Relaxed point defects in Zr6O (P-31m)

Each is one defect in a periodic cell, named by the atoms that it adds and removes. Nearby atoms may have rearranged, and its site needn't be the most stable one. Unless it was free, the lattice is the bulk crystal's, which may come from another functional.

One interstitial Si atom (O12SiZr72), relaxed in r2SCAN with the lattice free:
85
Lattice="5.667 -9.8156 -5.2181 -11.3341 0 -5.2181 5.667 9.8156 -5.2181" pbc="T T T"
O 0.018 0.032 -15.614
Zr -0.921 -1.61 -14.323
Zr 1.899 0.062 -14.302
Zr -0.938 1.616 -14.335
Zr -1.884 -3.307 -11.752
Zr 0.944 -1.643 -11.752
Zr -1.865 -0.023 -11.764
Zr 3.813 -0.029 -11.769
Zr 0.915 1.598 -11.781
Zr -1.869 3.24 -11.755
O -2.817 -4.924 -10.449
O 0.011 -0.027 -10.449
O 5.686 -0.015 -10.449
O -2.782 4.856 -10.396
Zr 4.701 4.732 -9.34
Zr -0.914 -8.215 -9.129
Zr 1.904 -6.55 -9.135
Zr -3.771 -6.519 -9.118
Zr 4.697 -4.953 -9.118
Zr -6.585 -4.93 -9.143
Zr -0.95 -4.925 -9.146
Zr -3.758 -3.302 -9.135
Zr 1.905 -3.307 -9.146
Zr 7.496 -3.332 -9.084
Zr -6.561 -1.634 -9.115
Zr -0.923 -1.643 -9.146
Zr 4.737 -1.63 -9.129
Zr -3.791 -0.029 -9.129
Zr 1.886 -0.023 -9.135
Zr 7.56 -0.045 -9.144
Zr -6.576 1.623 -9.144
Zr -0.893 1.598 -9.118
Zr 4.732 1.571 -9.115
Zr -3.697 3.212 -9.084
Zr 1.89 3.24 -9.143
Zr 7.615 3.293 -9.126
Zr -6.647 4.877 -9.105
Zr -0.932 4.892 -9.117
Zr -3.734 6.49 -9.105
Zr 1.91 6.462 -9.126
Zr -0.952 8.178 -9.144
Zr -1.949 -6.604 -6.597
Zr 3.786 -6.567 -6.563
Zr 6.659 -4.953 -6.563
Zr -4.713 -4.924 -6.563
Zr 1.001 -4.939 -6.576
Zr -7.556 -3.354 -6.554
Zr -1.911 -3.326 -6.576
Zr 3.859 -3.332 -6.597
Zr 0.942 -1.61 -6.576
Zr 6.618 -1.63 -6.551
Zr -7.507 0.004 -6.565
Zr -1.878 0.062 -6.597
Zr -4.732 1.6 -6.551
Zr 0.959 1.616 -6.563
Zr 6.624 1.571 -6.565
Zr -1.874 3.296 -6.563
Zr 3.74 3.293 -6.554
Zr 0.916 8.181 -6.565
Zr 0.93 -8.193 -6.536
Zr -4.694 -1.637 -6.536
Zr 3.796 -0.045 -6.536
Zr -7.55 3.265 -6.546
Zr -4.695 4.891 -6.534
Zr 0.939 4.886 -6.537
Zr -1.888 6.514 -6.546
Zr 6.654 4.732 -6.34
Zr 3.638 6.574 -6.34
O -2.863 -4.96 -5.284
O 2.892 -4.946 -5.284
O 0.003 0.032 -5.284
O -5.656 -0.029 -5.231
O 5.67 -0.015 -5.231
O -2.829 4.892 -5.231
O 2.796 4.869 -5.178
Zr 2.051 -3.241 -4.122
Zr -1.053 -1.55 -4.122
Zr -3.806 0.004 -3.897
Zr 1.84 0.002 -3.908
Zr -0.94 1.631 -3.925
Zr 1.902 3.249 -3.899
Si 0.011 -3.292 -2.622
Zr -1.819 0.002 -1.336
Zr 0.961 1.631 -1.319
Zr 1.074 -1.55 -1.122
